Relaxed point defects in AlGeSe (R-3m)

Each is one defect in a periodic cell, named by the atoms that it adds and removes. Nearby atoms may have rearranged, and its site needn't be the most stable one. Unless it was free, the lattice is the bulk crystal's, which may come from another functional.

One Al vacancy (Al19Ge20Se20), relaxed in r2SCAN:
59
Lattice="9.6789 -3.3529 0 -3.8716 2.2352 -11.5448 -3.8716 15.6467 -11.5448" pbc="T T T"
Se 0.009 13.415 -21.262
Se -5.811 16.77 -21.264
Al -3.854 15.636 -20.251
Al 1.939 12.305 -20.202
Ge -0.009 8.929 -17.798
Ge -5.804 12.285 -17.798
Ge -1.941 12.299 -17.797
Ge -3.875 15.64 -17.806
Ge 1.93 12.197 -17.717
Ge 1.933 7.827 -16.84
Ge -0.055 11.142 -16.805
Ge 3.911 11.143 -16.804
Ge -3.869 11.178 -16.839
Ge -1.983 14.509 -16.791
Al -1.972 7.807 -14.391
Al 1.924 7.858 -14.374
Al -3.88 11.19 -14.374
Al 0.093 4.452 -14.33
Al 3.786 4.452 -14.335
Al -0.043 11.255 -14.332
Al 3.9 11.259 -14.332
Al -1.874 14.466 -14.312
Se 1.944 3.323 -13.44
Se -3.89 6.681 -13.379
Se -0.02 6.74 -13.359
Se 3.865 6.736 -13.354
Se -1.972 10.026 -13.356
Se 1.923 10.086 -13.37
Se 0.037 13.419 -13.445
Se -3.883 13.394 -13.335
Se 1.958 1.104 -9.76
Se 3.876 4.475 -9.783
Se -1.936 7.827 -9.774
Se 1.937 7.822 -9.769
Se 0.002 11.172 -9.777
Se 5.811 1.113 -9.716
Se -0.014 4.46 -9.744
Se 5.809 7.845 -9.732
Al 3.876 0 -8.666
Al 1.947 3.348 -8.715
Al -1.938 3.35 -8.661
Al 5.807 3.372 -8.702
Al -0.002 6.71 -8.706
Al 3.867 6.7 -8.702
Al -1.926 10.057 -8.701
Al 1.923 10.053 -8.699
Ge 1.945 3.352 -6.268
Ge 5.814 3.362 -6.255
Ge 0.006 6.717 -6.258
Ge 3.792 0.049 -6.176
Ge -1.846 3.397 -6.177
Ge 5.81 -1.118 -5.664
Ge 0.057 2.204 -5.262
Ge 3.878 2.294 -5.259
Ge 7.751 2.291 -5.263
Ge 1.926 5.578 -5.308
Al -0.027 2.142 -2.786
Se 7.715 -2.212 -1.92
Se 1.988 1.108 -1.815
